Relaxed crystal structures

Gd3Os (Pnma), relaxed in r2SCAN:
{"group": "Pnma", "cell": {"a": 7.333, "b": 9.283, "c": 6.431}, "sites": [["Gd", "4c", 0.0418, 0.25, 0.1308], ["Gd", "8d", 0.1745, 0.0658, 0.6699], ["Os", "4c", 0.3871, 0.25, 0.9616]]}

ScMgOsSn (F-43m), relaxed in r2SCAN:
{"group": "F-43m", "cell": {"a": 6.61}, "sites": [["Os", "4a", 0, 0, 0], ["Sn", "4b", 0.5, 0.5, 0.5], ["Sc", "4c", 0.25, 0.25, 0.25], ["Mg", "4d", 0.75, 0.75, 0.75]]}

MgOs (P4/mmm), relaxed in r2SCAN:
{"group": "P4/mmm", "cell": {"a": 2.695, "c": 4.258}, "sites": [["Mg", "1a", 0, 0, 0], ["Os", "1d", 0.5, 0.5, 0.5]]}

YOsGa2 (Cmcm), relaxed in r2SCAN:
{"group": "Cmcm", "cell": {"a": 4.259, "b": 10.286, "c": 6.709}, "sites": [["Y", "4c", 0, 0.4201, 0.25], ["Os", "4c", 0, 0.7027, 0.25], ["Ga", "8f", 0, 0.1397, 0.0552]]}

Sc4FeOsTl2 (P4/mmm), no spin, relaxed in r2SCAN:
{"group": "P4/mmm", "cell": {"a": 3.25, "c": 14.669}, "sites": [["Os", "1a", 0, 0, 0], ["Fe", "1b", 0, 0, 0.5], ["Tl", "2g", 0, 0, 0.2546], ["Sc", "2h", 0.5, 0.5, 0.1048], ["Sc", "2h", 0.5, 0.5, 0.3997]]}

Sc4OsSnBi2 (P4/mmm), relaxed in r2SCAN:
{"group": "P4/mmm", "cell": {"a": 3.313, "c": 16.466}, "sites": [["Os", "1a", 0, 0, 0], ["Sn", "1b", 0, 0, 0.5], ["Bi", "2g", 0, 0, 0.239], ["Sc", "2h", 0.5, 0.5, 0.0931], ["Sc", "2h", 0.5, 0.5, 0.3768]]}

ScOs2Ga5 (I4/mmm), relaxed in r2SCAN:
{"group": "I4/mmm", "cell": {"a": 4.165, "c": 14.638}, "sites": [["Sc", "2a", 0, 0, 0], ["Ga", "2b", 0, 0, 0.5], ["Os", "4e", 0, 0, 0.2315], ["Ga", "8g", 0, 0.5, 0.1419]]}

Sc4Os3Ga5 (Amm2), relaxed in r2SCAN:
{"group": "Amm2", "cell": {"a": 8.535, "b": 5.153, "c": 9.017}, "sites": [["Sc", "4c", 0.1921, 0, 0.3333], ["Sc", "4c", 0.3045, 0, 0.6718], ["Os", "4c", 0.2492, 0, 0.0047], ["Os", "2a", 0, 0, 0.8405], ["Ga", "4d", 0, 0.2445, 0.5962], ["Ga", "2b", 0.5, 0, 0.1747], ["Ga", "4e", 0.5, 0.2493, 0.4231]]}

Y4Os3Ga5 (Amm2), relaxed in PBE:
{"group": "Amm2", "cell": {"a": 8.773, "b": 5.431, "c": 9.364}, "sites": [["Y", "4c", 0.1923, 0, 0.3333], ["Y", "4c", 0.3048, 0, 0.6718], ["Os", "4c", 0.2483, 0, 0.001], ["Os", "2a", 0, 0, 0.8392], ["Ga", "4d", 0, 0.2444, 0.5915], ["Ga", "2b", 0.5, 0, 0.169], ["Ga", "4e", 0.5, 0.2525, 0.4221]]}

Y4Os3Ga5 (Amm2), relaxed in r2SCAN:
{"group": "Amm2", "cell": {"a": 8.736, "b": 5.387, "c": 9.317}, "sites": [["Y", "4c", 0.1923, 0, 0.3333], ["Y", "4c", 0.3052, 0, 0.6716], ["Os", "4c", 0.2486, 0, 0.001], ["Os", "2a", 0, 0, 0.8396], ["Ga", "4d", 0, 0.2446, 0.5918], ["Ga", "2b", 0.5, 0, 0.1686], ["Ga", "4e", 0.5, 0.2532, 0.4222]]}

Lu4Os3Ga5 (Amm2), relaxed in PBE:
{"group": "Amm2", "cell": {"a": 8.73, "b": 5.318, "c": 9.245}, "sites": [["Lu", "4c", 0.1915, 0, 0.3333], ["Lu", "4c", 0.3048, 0, 0.6714], ["Os", "4c", 0.2495, 0, 0.0027], ["Os", "2a", 0, 0, 0.8373], ["Ga", "4d", 0, 0.2451, 0.5913], ["Ga", "2b", 0.5, 0, 0.1711], ["Ga", "4e", 0.5, 0.2508, 0.4214]]}

Y4Os3Ga5 (Amm2), relaxed in r2SCAN:
{"group": "Amm2", "cell": {"a": 8.955, "b": 5.393, "c": 9.19}, "sites": [["Y", "4c", 0.1768, 0, 0.3333], ["Y", "4c", 0.3132, 0, 0.6735], ["Ga", "4c", 0.2437, 0, 0.015], ["Ga", "2a", 0, 0, 0.8495], ["Os", "4d", 0, 0.2288, 0.5935], ["Os", "2b", 0.5, 0, 0.1767], ["Ga", "4e", 0.5, 0.2474, 0.4215]]}

Y4Os3Ga5 (P-1), relaxed in r2SCAN:
{"group": "P-1", "cell": {"a": 5.359, "b": 5.337, "c": 7.68, "alpha": 90.39, "beta": 89.06, "gamma": 88.82}, "sites": [["Y", "2i", 0.2494, -0.0021, 0.6312], ["Y", "2i", 0.2387, 0.515, 0.8806], ["Os", "1a", 0, 0, 0], ["Os", "2i", 0.2661, 0.2535, 0.2581], ["Ga", "1d", 0.5, 0, 0], ["Ga", "2i", 0.2392, 0.7559, 0.2441], ["Ga", "1g", 0, 0.5, 0.5], ["Ga", "1h", 0.5, 0.5, 0.5]]}
